Relaxed point defects in Sr2GeO4 (Pna21)

Each is one defect in a periodic cell, named by the atoms that it adds and removes. Nearby atoms may have rearranged, and its site needn't be the most stable one. Unless it was free, the lattice is the bulk crystal's, which may come from another functional.

One interstitial Be atom (BeGe16O64Sr32), relaxed in r2SCAN with the lattice free:
113
Lattice="-0.0193 -5.8616 -9.9833 -0.0766 -0.0118 19.9745 -14.3584 11.5884 10.0339" pbc="T T T"
O -2.982 -2.872 -5.73
O -0.681 -5.062 -5.047
O -0.626 -2.972 -3.125
O -0.054 -5.662 -2.277
Sr -5.384 -1.446 -2.296
Sr -1.823 -1.356 -1.307
O -4.218 0.07 -0.744
Sr -6.578 1.552 -0.032
O -8.928 1.738 0.175
Sr -11.67 4.455 1.022
O -2.082 -1.627 1.321
O -4.255 1.914 1.339
Ge -0.355 -1.704 1.49
Sr -4.406 -1.241 1.464
O -13.967 5.543 2.012
O -6.778 0.082 2.206
O -7.319 3.159 2.602
Sr -1.878 1.357 2.696
O -3.713 -0.142 3.698
Sr -5.493 1.663 3.664
Sr -12.624 6.889 3.667
O -10.313 5.587 4.227
O -3.123 -2.901 4.337
Ge -3.906 -1.407 4.895
Ge -11.032 4.116 4.879
Sr -7.812 4.235 4.927
Sr -0.683 -1.834 5.023
O -7.752 1.683 5.007
O -0.581 -4.54 5.088
O -5.436 3.909 5.14
O -12.709 4.412 5.224
O -12.526 7.439 6.139
O -5.236 0.928 6.15
Sr -2.934 1.547 6.349
O -3.002 -1.049 6.384
O -10.119 3.847 6.389
Sr -10.154 6.969 6.425
Ge -14.208 7.071 6.447
Ge -6.894 1.27 6.514
O -7.619 5.658 7.224
O -0.406 -2.971 7.362
Sr -5.44 -1.411 7.713
O -7.152 2.565 7.659
O -3.591 2.77 8.586
O -10.823 5.91 8.625
Sr -1.827 -1.347 8.661
Sr -8.96 4.139 8.694
O -11.186 8.684 9.164
O -4.328 0.095 9.332
Ge -3.463 1.55 9.844
Ge -10.57 7.169 9.824
Sr -6.572 1.587 10.013
O -14.08 9.344 9.962
O -6.618 4.16 10.052
Sr -13.842 6.896 10.093
O -1.844 1.044 10.218
O -8.855 2.006 10.352
O -2.077 -1.92 11.139
O -9.183 4.862 11.208
O -4.332 2.054 11.319
O -11.523 6.779 11.286
Sr -4.394 -1.366 11.402
Sr -11.445 4.2 11.536
Ge -7.525 4.474 11.546
Ge -0.435 -1.598 11.597
O -6.864 0.044 12.193
O -0.096 -0.154 12.525
Sr -9.076 7.149 12.634
Sr -1.991 1.536 12.717
O -7.278 3.163 12.677
O -14.282 8.67 12.724
O -3.706 -0.175 13.591
Sr -5.522 1.644 13.655
Sr -12.765 6.998 13.82
O -10.739 8.545 13.901
O -10.25 5.55 14.237
Ge -3.901 -1.423 14.817
Sr -0.756 -1.396 14.803
Ge -11.099 4.121 14.862
O -7.93 1.514 15.021
Sr -7.904 4.103 14.998
O -12.754 4.595 15.143
O -5.516 3.905 15.193
O -5.354 0.889 16.11
Sr -9.94 7.186 16.101
O -3.029 -0.963 16.293
O -10.251 3.666 16.348
Sr -3.09 1.574 16.438
Ge -7.007 1.242 16.512
O -12.438 7.163 16.759
Ge -14.349 6.906 16.861
O -7.65 5.642 17.059
O -7.241 2.606 17.574
Sr -12.572 9.987 17.742
Be -11.89 6.458 18.031
O -10.34 6.403 18.39
O -3.725 2.796 18.617
Sr -9.026 4.105 18.576
O -12.673 5.695 19.027
O -11.28 8.804 19.37
Ge -3.47 1.523 19.799
Ge -10.428 7.363 19.898
O -1.811 1.064 20.028
O -6.674 4.112 19.993
Sr -13.847 7.368 20.173
O -13.808 10.1 20.162
O -9.264 4.847 21.03
O -11.344 6.909 21.337
Ge -7.613 4.472 21.454
O -14.233 8.592 22.565
Sr -9.097 7.144 22.731
O -10.887 8.712 23.652
Sr -12.821 9.601 27.592
